Relaxed structures from a DFT study of these cases:
- the reaction [C2H3O2]* + Hf(NMe2)4 → NMe2* + [C2H3O2]Hf(NMe2)3 (Hf(NMe2)4 = tetrakis(dimethylamido)hafnium) at a full inhibitor layer of acetic acid (bound by AcOH + OH* → C2H3O2* + H2O; 0.7 per nm²) on methylated amorphous SiO2 (a model of SiOCH), with 2.8 Si-CH3 and 1.4 OH per nm²
- the reaction O-H* + Hf(NMe2)4 → O-Hf(NMe2)3* + HNMe2 (Hf(NMe2)4 = tetrakis(dimethylamido)hafnium) at a full inhibitor layer of acetic acid (bound by AcOH + OH* → C2H3O2* + H2O; 0.7 per nm²) on methylated amorphous SiO2 (a model of SiOCH), with 2.8 Si-CH3 and 1.4 OH per nm²
- tetrakis(dimethylamido)hafnium adsorbed on a full inhibitor layer of acetic acid (bound by AcOH + OH* → C2H3O2* + H2O; 0.7 per nm²) on methylated amorphous SiO2 (a model of SiOCH), with 2.8 Si-CH3 and 1.4 OH per nm²

They can include metastable forms and reference structures, such as a clean host or a free molecule. Learned potentials proposed many of the starting structures, and made any amorphous part.

A slab (C14H46HfN4O57Si29), relaxed in r2SCAN+rVV10 with the first 34 atoms held:
151
Lattice="12.0481 0 0 -0.1842 12.0409 0 0 0 30" pbc="T T F"
H 6.495 8.504 6
H 1.397 2.37 6.221
H 5.891 4.253 6.189
H 11.44 11.547 6.235
O 0.269 11.591 6.618
O 0.771 2.226 6.933
O 8.161 3.645 7.092
H 10.633 4.226 7.212
Si 6.606 3.958 7.436
Si 6.571 8.685 7.449
Si 0.771 0.764 7.654
O 7.192 10.182 7.744
H 2.94 4.14 7.884
Si 9.444 3.98 8.027
O 5.941 2.668 8.148
O 7.549 7.546 8.092
O 5.076 8.57 8.086
O 2.237 0.405 8.21
O 6.488 5.182 8.481
O 9.145 0.083 8.704
O 11.695 0.874 8.784
O 9.067 5.368 8.81
O 3.884 10.753 8.875
O 9.703 2.679 8.951
Si 7.654 6.183 8.968
Si 7.948 10.878 9.001
Si 3.326 0.06 9.346
Si 10.2 1.178 9.301
Si 4.285 9.267 9.312
O 8.806 9.659 9.647
O 2.968 8.441 9.835
O 6.863 11.426 10.101
O 5.329 9.28 10.562
O 2.308 11.819 10.685
Si 2.982 4.3 9.341
O 3.048 5.895 9.485
O 4.484 1.149 9.656
Si 5.361 2.51 9.681
O 4.336 3.71 9.995
O 1.729 3.678 10.18
O 7.324 6.446 10.523
Si 2.848 7.031 10.584
O 10.307 1.058 10.894
O 6.48 2.627 10.878
Si 9.207 9.486 11.216
O 1.392 6.804 11.26
O 10.676 10.054 11.485
O 4.097 7.073 11.63
O 11.709 3.156 11.705
Si 1.267 3.342 11.704
O 9.025 7.971 11.728
Si 7.103 11.469 11.703
O 9.016 3.167 11.761
Si 4.97 8.425 11.932
Si 10.383 2.261 11.976
Si 7.687 7.078 11.957
Si 1.99 0.361 12.1
O 7.931 0.84 12.057
Si 7.596 2.408 12.054
O 8.177 10.349 12.106
O 2.049 1.994 12.201
O 0.265 11.992 12.231
O 6.408 7.944 12.492
O 1.614 4.621 12.684
Si 1.109 6.182 12.732
Si 11.463 10.72 12.728
O 5.856 11.253 12.705
O 4.044 9.306 12.932
O 8.003 5.96 13.065
O 0.446 9.533 13.149
O 2.663 11.656 13.248
O 11.631 6.258 13.285
O 10.333 1.713 13.458
O 7.241 2.693 13.622
O 1.889 7.231 13.722
O 10.506 11.299 13.897
H 9.373 3.848 13.988
Si 3.36 10.376 13.957
Si 1.158 8.603 14.265
Si 6.007 11.12 14.35
H 7.887 9.478 14.526
Si 8.494 5.81 14.614
H 6.282 8.76 14.643
Si 10.516 0.678 14.785
O 9.181 4.338 14.796
O 6.805 0.446 14.898
Si 11.272 6.67 14.857
O 9.672 6.907 14.939
O 2.316 9.543 14.891
C 6.887 9.617 14.93
O 4.489 10.987 14.923
O 0.044 1.406 15.043
Si 7.567 1.869 15.032
H 2.061 3.017 15.194
O -0.029 8.091 15.239
O 9.101 1.373 15.488
H 6.237 5.506 15.529
H 0.966 5.236 15.72
C 7.121 6.084 15.799
H 6.853 7.139 15.815
H 9.901 9.847 15.763
H 0.265 10.83 15.779
H 11.419 4.486 15.971
C -0.075 5.42 15.997
H 6.934 9.635 16.021
H 2.459 1.604 16.15
C 0.399 2.055 16.103
C 1.824 2.494 16.122
H 5.86 3.206 16.131
H 8.591 10.981 16.113
C 6.819 2.781 16.432
C 9.57 10.643 16.434
N 10.513 11.782 16.417
C 11.854 11.229 16.687
H 7.466 3.574 16.794
H 7.419 5.805 16.812
O 11.667 2.288 17.04
H 2.024 3.121 16.986
H -0.077 5.8 17.018
H 6.908 11.758 17.082
H 0.474 11.972 17.121
H 6.64 2.092 17.26
H 9.477 10.234 17.444
H 11.777 10.412 17.404
Hf 9.887 1.264 18.024
H 9.779 5.172 18.106
C 6.921 11.643 18.162
H 11.22 4.159 18.269
H 6.908 10.565 18.395
H 6.158 0.015 18.545
N 9.42 3.166 18.694
C 10.239 4.357 18.69
N 8.245 0.261 18.755
H 7.671 4.326 18.998
H 7.514 2.616 19.421
C 8.2 3.46 19.429
N 11.199 0.66 19.452
H 10.354 10.707 19.507
H 0.035 2.546 19.716
H 10.376 4.741 19.714
H 0.046 10.91 19.787
H 1.147 1.182 19.916
C 11.103 11.354 19.969
C 0.115 1.527 20.092
C 8.134 0.171 20.206
H 8.422 3.719 20.476
H 7.951 11.164 20.542
H 7.193 0.62 20.558
H 8.957 0.688 20.7
H 10.935 11.331 21.056
H 12.016 1.556 21.183

A slab (C6H25NO55Si29), relaxed in r2SCAN+rVV10 with the first 34 atoms held:
116
Lattice="12.0481 0 0 -0.1842 12.0409 0 0 0 30" pbc="T T F"
H 6.495 8.504 6
H 1.397 2.37 6.221
H 5.891 4.253 6.189
H 11.44 11.547 6.235
O 0.269 11.591 6.618
O 0.771 2.226 6.933
O 8.161 3.645 7.092
H 10.633 4.226 7.212
Si 6.606 3.958 7.436
Si 6.571 8.685 7.449
Si 0.771 0.764 7.654
O 7.192 10.182 7.744
H 2.94 4.14 7.884
Si 9.444 3.98 8.027
O 5.941 2.668 8.148
O 7.549 7.546 8.092
O 5.076 8.57 8.086
O 2.237 0.405 8.21
O 6.488 5.182 8.481
O 9.145 0.083 8.704
O 11.695 0.874 8.784
O 9.067 5.368 8.81
O 3.884 10.753 8.875
O 9.703 2.679 8.951
Si 7.654 6.183 8.968
Si 7.948 10.878 9.001
Si 3.326 0.06 9.346
Si 10.2 1.178 9.301
Si 4.285 9.267 9.312
O 8.806 9.659 9.647
O 2.968 8.441 9.835
O 6.863 11.426 10.101
O 5.329 9.28 10.562
O 2.308 11.819 10.685
Si 3.014 4.296 9.332
O 3.016 5.892 9.466
O 4.474 1.162 9.662
Si 5.367 2.513 9.669
O 4.382 3.742 9.992
O 1.8 3.603 10.156
O 7.304 6.465 10.515
Si 2.851 7.022 10.577
O 6.54 2.625 10.804
O 10.316 1.081 10.904
Si 9.201 9.481 11.212
O 1.407 6.792 11.281
O 11.725 3.243 11.55
O 10.681 10.027 11.473
O 4.135 7.031 11.581
Si 1.295 3.314 11.67
O 9.017 7.968 11.721
Si 7.091 11.466 11.715
Si 10.464 2.317 11.942
O 9.041 3.149 11.88
Si 4.968 8.4 11.917
Si 7.575 2.414 12.038
Si 7.673 7.09 11.95
Si 2.006 0.297 12.132
O 7.921 0.846 12.079
O 8.178 10.353 12.097
O 1.975 1.932 12.218
O 0.313 11.844 12.326
O 6.408 7.962 12.518
O 1.671 4.577 12.648
Si 1.148 6.127 12.744
O 5.858 11.254 12.738
Si 11.427 10.618 12.775
O 3.972 9.245 12.866
O 8.002 5.956 13.028
O 11.682 6.149 13.335
O 0.277 9.375 13.288
O 2.73 11.614 13.264
O 10.752 1.805 13.431
O 7.054 2.776 13.532
O 1.919 7.174 13.737
H 9.213 3.875 13.784
O 10.398 11.251 13.871
Si 3.354 10.277 13.956
Si 1.129 8.485 14.341
Si 5.964 11.243 14.403
Si 10.315 0.692 14.542
Si 8.489 5.778 14.574
H 7.124 9.135 14.637
O 9.15 4.283 14.658
H 8.288 10.442 14.785
O 6.223 0.726 14.914
O 8.774 1.076 14.867
Si 7.353 1.885 14.904
Si 11.29 6.495 14.916
O 9.699 6.815 14.949
O 2.266 9.495 14.883
O 4.532 10.709 14.947
C 7.279 10.135 15.045
O 0.049 7.864 15.374
H 0.436 11.427 15.356
H 6.232 5.441 15.452
H 11.525 4.16 15.607
H 6.755 7.118 15.608
C 7.078 6.079 15.71
N 11.195 0.755 15.978
C 11.835 5.122 16.012
H 0.875 5.135 16.107
H 7.195 10.08 16.133
C 0.416 0.079 16.17
H 1.25 0.792 16.221
C 7.131 2.797 16.482
H 6.16 3.293 16.505
H 7.907 3.528 16.683
H 7.337 5.914 16.756
H 9.951 2.2 16.859
H 11.413 5.225 17.014
C 10.866 1.65 17.072
H 0.226 11.541 17.1
H 11.668 2.378 17.241
H 7.133 2.051 17.281
H 10.723 1.087 18.003

A molecule (C8H21HfN3O2), relaxed in r2SCAN+rVV10:
35
C8H21HfN3O2
C 1.186 0.089 -4.102
C 0.765 0.049 -2.671
O 1.239 0.87 -1.822
O -0.083 -0.808 -2.272
H 0.313 0.296 -4.722
H 1.558 -0.894 -4.394
H 1.947 0.847 -4.263
Hf 0.038 -0.014 -0.182
C -2.285 1.907 0.674
N -0.894 1.724 0.316
C -0.158 2.969 0.419
H -2.768 2.654 0.028
H -2.836 0.971 0.57
H -2.397 2.257 1.711
H 0.881 2.838 0.107
H -0.154 3.36 1.447
H -0.593 3.745 -0.226
C -2.002 -2.502 -0.455
N -1.307 -1.455 0.252
C -1.658 -1.406 1.66
H -1.775 -3.492 -0.033
H -1.711 -2.502 -1.504
H -3.092 -2.371 -0.398
H -1.41 -2.344 2.178
H -1.113 -0.601 2.173
H -2.73 -1.213 1.81
C 2.728 0.515 1.153
N 1.643 -0.433 0.997
C 1.848 -1.604 1.823
H 2.597 1.375 0.492
H 2.801 0.89 2.185
H 3.695 0.058 0.9
H 1.039 -2.322 1.684
H 2.792 -2.108 1.572
H 1.896 -1.345 2.892
